Relaxed crystal structures

FeSiO3 (C2/c), relaxed in r2SCAN+U:
{"group": "C2/c", "cell": {"a": 9.638, "b": 9.075, "c": 5.083, "beta": 104.14}, "sites": [["Fe", "4e", 0, 0.9054, 0.25], ["Fe", "4e", 0, 0.2685, 0.25], ["Si", "8f", 0.2992, 0.0874, 0.2301], ["O", "8f", 0.1259, 0.0907, 0.1538], ["O", "8f", 0.3801, 0.2324, 0.3692], ["O", "8f", 0.3511, 0.0497, 0.9495]]}

K2FeO3 (Cmcm), relaxed in r2SCAN+U:
{"group": "Cmcm", "cell": {"a": 9.822, "b": 7.025, "c": 5.303}, "sites": [["K", "8g", 0.1577, 0.6478, 0.25], ["Fe", "4c", 0, 0.0714, 0.25], ["O", "8e", 0.1255, 0, 0], ["O", "4c", 0, 0.3315, 0.25]]}

Rb2FeO3 (Cmcm), relaxed in r2SCAN+U:
{"group": "Cmcm", "cell": {"a": 10.312, "b": 7.348, "c": 5.351}, "sites": [["Rb", "8g", 0.1585, 0.6499, 0.25], ["Fe", "4c", 0, 0.0688, 0.25], ["O", "8e", 0.119, 0, 0], ["O", "4c", 0, 0.319, 0.25]]}

Cs2FeO3 (Cmcm), relaxed in r2SCAN+U:
{"group": "Cmcm", "cell": {"a": 11.02, "b": 7.761, "c": 5.422}, "sites": [["Cs", "8g", 0.1592, 0.6558, 0.25], ["Fe", "4c", 0, 0.0653, 0.25], ["O", "8e", 0.1109, 0, 0], ["O", "4c", 0, 0.3035, 0.25]]}

BaFeO3 (P-3m1), relaxed in r2SCAN+U:
{"group": "P-3m1", "cell": {"a": 5.727, "c": 4.975}, "sites": [["Ba", "2d", "1/3", "2/3", 0.716], ["Fe", "1a", 0, 0, 0], ["Fe", "1b", 0, 0, 0.5], ["O", "6i", 0.15, 0.85, 0.2713]]}

RaFeO3 (P-3m1), relaxed in r2SCAN+U:
{"group": "P-3m1", "cell": {"a": 5.868, "c": 4.989}, "sites": [["Ra", "2d", "1/3", "2/3", 0.7262], ["Fe", "1a", 0, 0, 0], ["Fe", "1b", 0, 0, 0.5], ["O", "6i", 0.1466, 0.8534, 0.2709]]}

Rb2FeO3 (C2/c), relaxed in r2SCAN+U:
{"group": "C2/c", "cell": {"a": 10.311, "b": 7.392, "c": 5.332, "beta": 90.5}, "sites": [["Rb", "8f", 0.1592, 0.1484, 0.236], ["Fe", "4e", 0, 0.5761, 0.25], ["O", "4e", 0, 0.82, 0.25], ["O", "8f", 0.1178, 0.4682, 0.4982]]}

CsFeO3 (P63/mmc), relaxed in r2SCAN+U:
{"group": "P6_3/mmc", "cell": {"a": 6.362, "c": 4.851}, "sites": [["Cs", "2d", "1/3", "2/3", 0.75], ["Fe", "2a", 0, 0, 0], ["O", "6h", 0.1277, 0.2554, 0.25]]}
